Relaxed structures from a DFT study of Sb on Ge's site at the 90° Shockley partial in Ge (Fd-3m)

They can include metastable forms and reference structures, such as a clean host or a free molecule. Learned potentials proposed many of the starting structures, and made any amorphous part.

The defect in the dipole's cell (Ge575Sb, charge -1), relaxed in r2SCAN:
576
Lattice="19.6782 -19.7375 0.0104 21.9969 19.7375 -0.0297 0 0 16.0607" pbc="T T T"
Ge 20.511 -16.857 0.017
Ge 22.791 -16.019 0.015
Ge 15.738 -13.567 0.019
Ge 22.697 -13.562 0.013
Ge 18.055 -12.738 0.019
Ge 24.975 -12.696 0.01
Ge 11.011 -10.297 0.016
Ge 18.021 -10.272 0.015
Ge 24.947 -10.255 0.008
Ge 20.342 -9.454 0.013
Ge 20.369 -6.992 0.014
Ge 27.266 -7 0.004
Ge 15.729 -6.159 0.005
Ge 22.693 -6.17 0.012
Ge 29.578 -6.216 0.03
Ge 8.615 -6.143 0.004
Ge 15.829 -3.69 0.004
Ge 22.79 -3.709 0.013
Ge 3.831 -2.877 0.014
Ge 18.201 -2.881 0.007
Ge 25.122 -2.889 0.015
Ge 18.517 -0.429 0.009
Ge 1.133 0.414 0.029
Ge 20.849 0.419 -0.007
Ge 27.804 0.423 0.003
Ge 35.532 2.819 0.008
Ge 7.675 2.917 -0.007
Ge 21.15 2.87 -0.003
Ge 14.359 3.016 0.013
Ge 30.631 3.584 0.046
Ge 23.495 3.705 -0.001
Ge 37.833 3.705 0.001
Ge 16.661 3.762 0
Ge 30.655 6.088 0.013
Ge 16.724 6.198 0.003
Ge 23.613 6.166 -0.005
Ge 33.004 6.935 -0.007
Ge 19.029 7.004 -0.005
Ge 25.954 6.977 -0.001
Ge 25.986 9.447 -0.008
Ge 12.163 9.454 -0.013
Ge 19.051 9.451 -0.003
Ge 14.464 10.248 0.022
Ge 21.354 10.281 -0.011
Ge 28.319 10.262 0.003
Ge 21.319 12.737 -0.014
Ge 28.293 12.74 -0.014
Ge 16.728 13.503 -0.017
Ge 23.623 13.564 -0.017
Ge 23.526 16.025 -0.018
Ge 18.903 16.834 -0.015
Ge 29.627 -3.775 0.064
Ge 3.498 -0.414 0.078
Ge 7.951 0.45 0.067
Ge 14.442 12.678 0.059
Ge 31.93 -2.993 0.151
Ge 13.924 0.639 0.271
Ge 32.48 -0.651 0.678
Ge 11.604 0.648 1.299
Ge 34.794 -0.634 1.722
Ge 11.043 3 1.837
Ge 12.197 -6.082 1.945
Ge 12.233 -3.578 1.869
Ge 8.718 7.066 1.937
Ge 17.054 -16.857 2.025
Ge 19.346 -16.016 2.026
Ge 19.237 -13.559 2.023
Ge 26.127 -13.528 2.001
Ge 14.51 -12.791 2.025
Ge 21.539 -12.735 2.019
Ge 14.505 -10.296 2.012
Ge 21.502 -10.278 2.017
Ge 28.379 -10.251 1.986
Ge 16.842 -9.462 2.025
Ge 30.694 -9.504 2.006
Ge 9.842 -9.435 2.025
Ge 23.804 -9.445 2.018
Ge 30.69 -7.087 2.021
Ge 16.873 -6.984 2.025
Ge 23.828 -6.995 2.018
Ge 9.846 -6.928 2.008
Ge 19.217 -6.171 2.024
Ge 26.137 -6.179 2.013
Ge 5.035 -3.688 2.026
Ge 19.32 -3.705 2.026
Ge 26.226 -3.728 2.02
Ge 35.227 -3.021 2.008
Ge 21.666 -2.877 2.02
Ge 7.355 -2.827 2.039
Ge 14.675 -2.816 1.992
Ge 28.803 -0.466 2.019
Ge 21.94 -0.421 2.004
Ge 17.491 0.423 2.041
Ge 24.3 0.419 1.974
Ge 39.38 0.419 1.991
Ge 4.269 2.886 2.014
Ge 17.721 2.878 2.012
Ge 24.648 2.868 1.998
Ge 34.182 3.536 2.005
Ge 20.041 3.704 2.01
Ge 27.038 3.669 2.014
Ge 6.513 3.768 1.98
Ge 13.273 3.896 1.994
Ge 27.129 6.146 2.003
Ge 34.169 6.057 1.996
Ge 20.15 6.161 2.003
Ge 13.302 6.3 2.009
Ge 29.495 6.925 2.038
Ge 15.612 7.031 2.012
Ge 22.468 6.995 2.003
Ge 29.511 9.429 2.008
Ge 15.617 9.457 2.025
Ge 22.503 9.457 1.999
Ge 17.908 10.277 2.005
Ge 24.824 10.281 1.998
Ge 17.872 12.72 2.005
Ge 24.799 12.747 1.994
Ge 20.158 13.554 1.997
Ge 27.119 13.581 1.996
Ge 20.058 16.004 1.99
Ge 22.335 16.846 1.99
Ge 22.026 19.308 2.002
Ge 32.976 -6.287 2.102
Ge 28.534 -2.923 2.059
Ge 15.179 -0.387 2.081
Ge 4.674 0.436 2.084
Ge 31.724 2.762 2.114
Ge 32.964 -3.865 2.161
Ge 7.087 -0.355 2.191
Ge 31.098 0.358 2.412
Ge 11.746 -0.359 3.602
Ge 35.769 0.352 3.824
Ge 11.128 -2.764 3.907
Ge 38.182 -0.441 3.934
Ge 9.889 3.854 3.86
Ge 9.875 6.276 3.921
Ge 20.519 -16.851 4.033
Ge 22.796 -16.011 4.032
Ge 15.731 -13.585 4.025
Ge 22.693 -13.561 4.027
Ge 18.051 -12.752 4.029
Ge 24.98 -12.729 4.02
Ge 11.009 -10.304 4.026
Ge 18.022 -10.285 4.026
Ge 24.94 -10.287 4.02
Ge 20.343 -9.463 4.025
Ge 27.233 -9.469 4.002
Ge 13.336 -9.43 4.013
Ge 20.373 -7.001 4.024
Ge 27.234 -7.043 4.016
Ge 13.351 -6.926 3.984
Ge 29.544 -6.311 4.019
Ge 22.692 -6.17 4.024
Ge 8.682 -6.057 4.026
Ge 15.711 -6.132 4.03
Ge 29.575 -3.905 4.037
Ge 36.34 -3.776 4.042
Ge 15.785 -3.651 4.036
Ge 22.793 -3.713 4.021
Ge 8.672 -3.536 4.016
Ge 3.802 -2.885 4.025
Ge 18.178 -2.866 4.036
Ge 25.114 -2.888 4.02
Ge 3.481 -0.422 4.032
Ge 25.342 -0.432 3.998
Ge 1.155 0.425 4.011
Ge 20.857 0.416 4.047
Ge 27.653 0.386 3.978
Ge 28.169 2.814 4.038
Ge 35.499 2.823 3.981
Ge 14.298 2.907 3.976
Ge 21.161 2.869 4.015
Ge 7.625 3.015 4.013
Ge 16.608 3.71 4.015
Ge 23.507 3.702 4.009
Ge 37.819 3.684 3.994
Ge 16.704 6.162 4.016
Ge 23.622 6.169 4.005
Ge 33.003 6.926 4.014
Ge 19.013 6.983 4.009
Ge 25.964 6.989 4.007
Ge 12.163 7.067 4.015
Ge 19.042 9.434 4.007
Ge 12.157 9.485 4.025
Ge 26.004 9.466 4.002
Ge 14.47 10.24 4.039
Ge 21.344 10.271 4.008
Ge 28.342 10.296 4.008
Ge 21.312 12.727 4.004
Ge 28.34 12.791 3.996
Ge 16.724 13.52 4.022
Ge 23.613 13.555 4
Ge 23.507 16.011 3.995
Ge 18.905 16.846 3.996
Ge 18.49 -0.414 4.092
Ge 14.037 0.447 4.058
Ge 30.651 6.08 4.075
Ge 14.455 12.661 4.075
Ge 31.805 -3.007 4.179
Ge 30.612 3.576 4.151
Ge 8.054 0.627 4.296
Ge 31.245 -0.655 4.714
Ge 10.364 0.639 5.336
Ge 28.928 -0.644 5.767
Ge 34.908 -0.455 5.948
Ge 39.354 0.41 5.942
Ge 10.925 2.98 5.866
Ge 17.026 -16.864 6.036
Ge 19.328 -16.029 6.04
Ge 19.227 -13.569 6.04
Ge 26.125 -13.512 6.041
Ge 14.557 -12.743 6.034
Ge 21.531 -12.743 6.037
Ge 14.528 -10.266 6.017
Ge 21.493 -10.287 6.035
Ge 28.387 -10.261 6.004
Ge 23.796 -9.459 6.027
Ge 30.686 -9.464 6.039
Ge 9.84 -9.443 6.035
Ge 16.86 -9.449 6.031
Ge 16.888 -6.979 6.026
Ge 23.815 -7.012 6.031
Ge 30.683 -7.043 6.049
Ge 9.845 -6.937 6.029
Ge 19.229 -6.17 6.031
Ge 26.121 -6.206 6.024
Ge 12.192 -6.09 6.008
Ge 26.182 -3.77 6.028
Ge 5.019 -3.708 6.02
Ge 19.337 -3.709 6.029
Ge 12.218 -3.589 5.979
Ge 28.485 -3.022 6.016
Ge 21.683 -2.876 6.032
Ge 35.177 -2.922 6.027
Ge 7.32 -2.823 6.014
Ge 21.98 -0.425 6.04
Ge 24.312 0.423 6.025
Ge 4.274 2.898 6.028
Ge 17.703 2.871 6.026
Ge 24.637 2.875 6.021
Ge 13.235 3.739 5.994
Ge 20.033 3.698 6.018
Ge 27.009 3.688 6.022
Ge 34.323 3.663 6.026
Ge 6.523 3.792 6.042
Ge 34.235 6.14 6.016
Ge 13.271 6.184 6.004
Ge 20.145 6.159 6.017
Ge 27.116 6.158 6.019
Ge 8.734 7.045 5.957
Ge 15.578 6.985 6.024
Ge 22.467 6.986 6.014
Ge 29.469 6.966 6.048
Ge 15.6 9.422 6.04
Ge 22.502 9.448 6.012
Ge 29.501 9.453 6.022
Ge 17.9 10.244 6.016
Ge 24.822 10.272 6.01
Ge 17.876 12.686 6.012
Ge 24.794 12.737 6.004
Ge 20.153 13.555 6.009
Ge 27.111 13.564 6.003
Ge 20.063 16.013 6.006
Ge 22.343 16.852 6.004
Ge 22.042 19.318 5.98
Ge 32.982 -6.271 6.087
Ge 32.961 -3.85 6.137
Ge 14.628 -2.817 6.068
Ge 6.808 -0.386 6.124
Ge 4.505 0.431 6.065
Ge 17.312 0.428 6.098
Ge 31.999 2.799 6.136
Ge 14.889 -0.349 6.199
Ge 32.632 0.387 6.418
Ge 10.227 -0.389 7.612
Ge 10.85 -2.801 7.912
Ge 27.948 0.349 7.858
Ge 36.046 0.382 7.925
Ge 9.891 3.841 7.908
Ge 20.51 -16.856 8.048
Ge 22.791 -16.019 8.045
Ge 15.739 -13.566 8.048
Ge 22.697 -13.561 8.043
Ge 18.056 -12.737 8.049
Ge 24.976 -12.695 8.04
Ge 11.011 -10.295 8.045
Ge 18.022 -10.27 8.045
Ge 24.948 -10.253 8.038
Ge 13.347 -9.453 8.028
Ge 20.344 -9.452 8.044
Ge 27.25 -9.436 8.012
Ge 13.376 -6.965 8.001
Ge 20.373 -6.989 8.044
Ge 27.269 -6.998 8.03
Ge 15.729 -6.158 8.036
Ge 22.697 -6.166 8.041
Ge 8.615 -6.142 8.034
Ge 36.333 -3.8 8.006
Ge 8.528 -3.666 8.023
Ge 15.829 -3.689 8.035
Ge 22.802 -3.704 8.042
Ge 3.831 -2.877 8.044
Ge 18.2 -2.88 8.037
Ge 25.133 -2.877 8.032
Ge 18.517 -0.428 8.04
Ge 25.52 -0.434 7.966
Ge 38.349 -0.437 7.986
Ge 20.849 0.419 8.022
Ge 28.216 2.818 7.987
Ge 35.534 2.82 8.034
Ge 7.674 2.917 8.024
Ge 21.151 2.87 8.027
Ge 14.358 3.016 8.044
Ge 23.496 3.704 8.026
Ge 37.834 3.706 8.03
Ge 16.66 3.763 8.031
Ge 30.655 6.094 8.039
Ge 16.723 6.198 8.033
Ge 23.612 6.165 8.025
Ge 9.867 6.262 7.964
Ge 33.005 6.937 8.021
Ge 12.167 7.033 8.006
Ge 19.028 7.005 8.026
Ge 25.952 6.981 8.025
Ge 25.986 9.449 8.021
Ge 12.163 9.453 8.015
Ge 19.051 9.452 8.028
Ge 14.465 10.244 8.048
Ge 21.353 10.282 8.019
Ge 28.319 10.265 8.033
Ge 21.319 12.738 8.016
Ge 28.293 12.742 8.017
Ge 16.727 13.503 8.011
Ge 23.623 13.565 8.014
Ge 23.525 16.025 8.013
Ge 18.902 16.834 8.012
Ge 29.576 -6.197 8.052
Ge 29.614 -3.752 8.06
Ge 3.498 -0.414 8.108
Ge 1.133 0.415 8.06
Ge 7.951 0.451 8.097
Ge 30.625 3.595 8.065
Ge 14.443 12.674 8.078
Ge 31.924 -2.991 8.177
Ge 13.922 0.639 8.302
Ge 32.497 -0.649 8.68
Ge 11.603 0.648 9.331
Ge 34.796 -0.634 9.749
Ge 12.233 -3.578 9.9
Ge 11.042 3.001 9.868
Ge 26.127 -13.527 10.031
Ge 21.539 -12.734 10.05
Ge 14.507 -10.294 10.042
Ge 21.503 -10.278 10.047
Ge 28.379 -10.25 10.015
Ge 30.694 -9.502 10.032
Ge 23.806 -9.443 10.048
Ge 30.69 -7.084 10.038
Ge 23.831 -6.993 10.047
Ge 9.846 -6.927 10.038
Ge 26.141 -6.176 10.039
Ge 12.197 -6.081 9.975
Ge 26.233 -3.724 10.038
Ge 35.234 -3.022 10.034
Ge 21.671 -2.875 10.045
Ge 14.674 -2.816 10.022
Ge 28.822 -0.46 9.985
Ge 21.959 -0.421 10.022
Ge 24.33 0.411 9.968
Ge 39.376 0.418 10.017
Ge 4.269 2.886 10.045
Ge 17.72 2.879 10.042
Ge 24.655 2.864 10.021
Ge 34.189 3.543 10.032
Ge 20.041 3.705 10.038
Ge 27.046 3.664 10.008
Ge 6.513 3.769 10.01
Ge 13.272 3.896 10.025
Ge 27.131 6.142 10.021
Ge 34.172 6.062 10.024
Ge 20.15 6.162 10.033
Ge 13.301 6.3 10.039
Ge 15.611 7.031 10.042
Ge 22.468 6.996 10.032
Ge 8.718 7.066 9.968
Ge 29.511 9.431 10.037
Ge 22.503 9.457 10.029
Ge 17.908 10.278 10.035
Ge 24.824 10.281 10.028
Ge 17.871 12.721 10.033
Ge 24.799 12.747 10.024
Ge 20.157 13.554 10.026
Ge 27.118 13.581 10.026
Ge 20.057 16.004 10.019
Ge 22.334 16.847 10.019
Ge 22.023 19.308 10.031
Ge 17.053 -16.857 10.055
Ge 19.346 -16.016 10.057
Ge 19.237 -13.559 10.053
Ge 14.513 -12.788 10.055
Ge 16.843 -9.461 10.055
Ge 9.842 -9.435 10.055
Ge 16.875 -6.982 10.055
Ge 32.981 -6.303 10.124
Ge 19.219 -6.17 10.053
Ge 5.034 -3.688 10.057
Ge 19.324 -3.703 10.054
Ge 28.543 -2.917 10.075
Ge 7.354 -2.827 10.069
Ge 15.178 -0.387 10.111
Ge 4.673 0.436 10.114
Ge 17.489 0.423 10.07
Ge 31.732 2.783 10.127
Ge 29.495 6.927 10.064
Ge 15.616 9.458 10.053
Ge 32.98 -3.886 10.161
Ge 7.087 -0.355 10.222
Ge 31.113 0.381 10.387
Ge 11.746 -0.36 11.633
Ge 11.128 -2.764 11.938
Ge 27.613 0.444 11.888
Ge 35.77 0.352 11.852
Ge 9.889 3.854 11.89
Ge 24.941 -10.285 12.05
Ge 27.235 -9.466 12.032
Ge 13.337 -9.429 12.043
Ge 27.238 -7.038 12.044
Ge 13.351 -6.926 12.014
Ge 29.553 -6.316 12.045
Ge 29.595 -3.907 12.042
Ge 22.792 -3.714 12.048
Ge 8.671 -3.537 12.047
Ge 25.116 -2.893 12.038
Ge 25.326 -0.437 12.018
Ge 38.183 -0.441 11.964
Ge 1.153 0.425 12.04
Ge 35.498 2.824 12.011
Ge 14.297 2.907 12.007
Ge 21.163 2.869 12.041
Ge 7.625 3.015 12.044
Ge 16.608 3.712 12.045
Ge 23.51 3.701 12.03
Ge 37.819 3.684 12.025
Ge 16.704 6.164 12.047
Ge 23.624 6.167 12.033
Ge 9.875 6.276 11.951
Ge 33.005 6.928 12.043
Ge 19.012 6.984 12.039
Ge 25.968 6.982 12.03
Ge 12.162 7.069 12.044
Ge 19.041 9.434 12.037
Ge 26.005 9.461 12.029
Ge 21.343 10.271 12.038
Ge 28.343 10.294 12.039
Ge 21.311 12.727 12.034
Ge 28.34 12.789 12.027
Ge 23.612 13.554 12.03
Ge 23.506 16.011 12.025
Ge 18.907 16.846 12.026
Ge 20.518 -16.851 12.063
Ge 22.796 -16.01 12.063
Ge 15.731 -13.585 12.055
Ge 22.694 -13.56 12.057
Ge 18.051 -12.752 12.059
Ge 24.981 -12.728 12.05
Ge 11.01 -10.302 12.056
Ge 18.022 -10.285 12.056
Ge 20.343 -9.463 12.055
Ge 20.373 -7.002 12.054
Ge 22.693 -6.171 12.053
Ge 8.682 -6.058 12.056
Ge 15.712 -6.131 12.06
Ge 36.342 -3.777 12.071
Ge 15.786 -3.651 12.065
Ge 3.801 -2.885 12.056
Ge 18.179 -2.866 12.064
Ge 3.479 -0.422 12.062
Ge 18.495 -0.414 12.117
Ge 14.036 0.448 12.089
Ge 20.865 0.415 12.065
Ge 28.169 2.853 12.051
Ge 30.653 6.085 12.102
Ge 12.157 9.487 12.052
Ge 14.471 10.239 12.07
Ge 14.456 12.659 12.105
Ge 16.725 13.518 12.052
Ge 31.845 -3.052 12.193
Ge 30.62 3.581 12.172
Ge 8.053 0.627 12.326
Ge 31.449 -0.663 12.632
Ge 10.363 0.638 13.366
Sb 28.995 -0.58 13.852
Ge 10.925 2.98 13.897
Ge 14.527 -10.267 14.048
Ge 28.387 -10.26 14.034
Ge 12.193 -6.09 14.039
Ge 12.219 -3.589 14.009
Ge 7.319 -2.823 14.044
Ge 34.932 -0.456 13.986
Ge 24.301 0.431 14.046
Ge 39.354 0.409 13.973
Ge 24.631 2.88 14.049
Ge 13.235 3.74 14.024
Ge 20.036 3.697 14.046
Ge 27.001 3.692 14.05
Ge 34.233 6.139 14.048
Ge 13.271 6.185 14.035
Ge 20.146 6.158 14.046
Ge 27.117 6.161 14.049
Ge 8.734 7.045 13.987
Ge 22.469 6.985 14.043
Ge 22.503 9.447 14.041
Ge 17.9 10.244 14.047
Ge 24.824 10.267 14.039
Ge 17.875 12.686 14.044
Ge 24.794 12.734 14.034
Ge 20.153 13.555 14.04
Ge 27.111 13.563 14.033
Ge 20.062 16.013 14.038
Ge 22.342 16.851 14.035
Ge 22.042 19.318 14.01
Ge 17.025 -16.865 14.068
Ge 19.327 -16.03 14.071
Ge 19.226 -13.569 14.07
Ge 26.125 -13.512 14.071
Ge 14.557 -12.745 14.064
Ge 21.531 -12.745 14.068
Ge 21.492 -10.288 14.066
Ge 16.86 -9.45 14.062
Ge 23.796 -9.462 14.058
Ge 30.687 -9.466 14.069
Ge 9.84 -9.444 14.066
Ge 16.887 -6.981 14.056
Ge 23.811 -7.015 14.062
Ge 30.686 -7.045 14.081
Ge 9.845 -6.938 14.059
Ge 32.988 -6.279 14.123
Ge 19.229 -6.171 14.061
Ge 26.119 -6.214 14.056
Ge 26.156 -3.776 14.059
Ge 5.019 -3.709 14.05
Ge 19.336 -3.71 14.058
Ge 28.492 -3.134 14.059
Ge 21.682 -2.878 14.06
Ge 35.188 -2.924 14.061
Ge 14.629 -2.817 14.098
Ge 21.973 -0.426 14.065
Ge 4.505 0.431 14.095
Ge 17.317 0.427 14.126
Ge 4.274 2.898 14.058
Ge 17.705 2.871 14.055
Ge 34.321 3.66 14.059
Ge 6.523 3.792 14.072
Ge 15.578 6.986 14.056
Ge 29.473 6.962 14.08
Ge 15.599 9.425 14.073
Ge 29.502 9.451 14.053
Ge 32.974 -3.859 14.178
Ge 6.807 -0.386 14.154
Ge 14.892 -0.348 14.228
Ge 31.994 2.796 14.162
Ge 32.664 0.396 14.472
Ge 10.227 -0.389 15.642
Ge 10.85 -2.801 15.942
Ge 9.891 3.841 15.938
Ge 27.248 -9.439 16.043
Ge 13.375 -6.966 16.031
Ge 36.333 -3.8 16.044
Ge 25.435 -0.44 16.02
Ge 38.356 -0.437 16.021
Ge 36.056 0.384 15.967
Ge 28.199 2.866 16.039
Ge 9.868 6.262 15.995
Ge 12.167 7.034 16.037
Ge 13.346 -9.454 16.058
Ge 8.528 -3.666 16.053
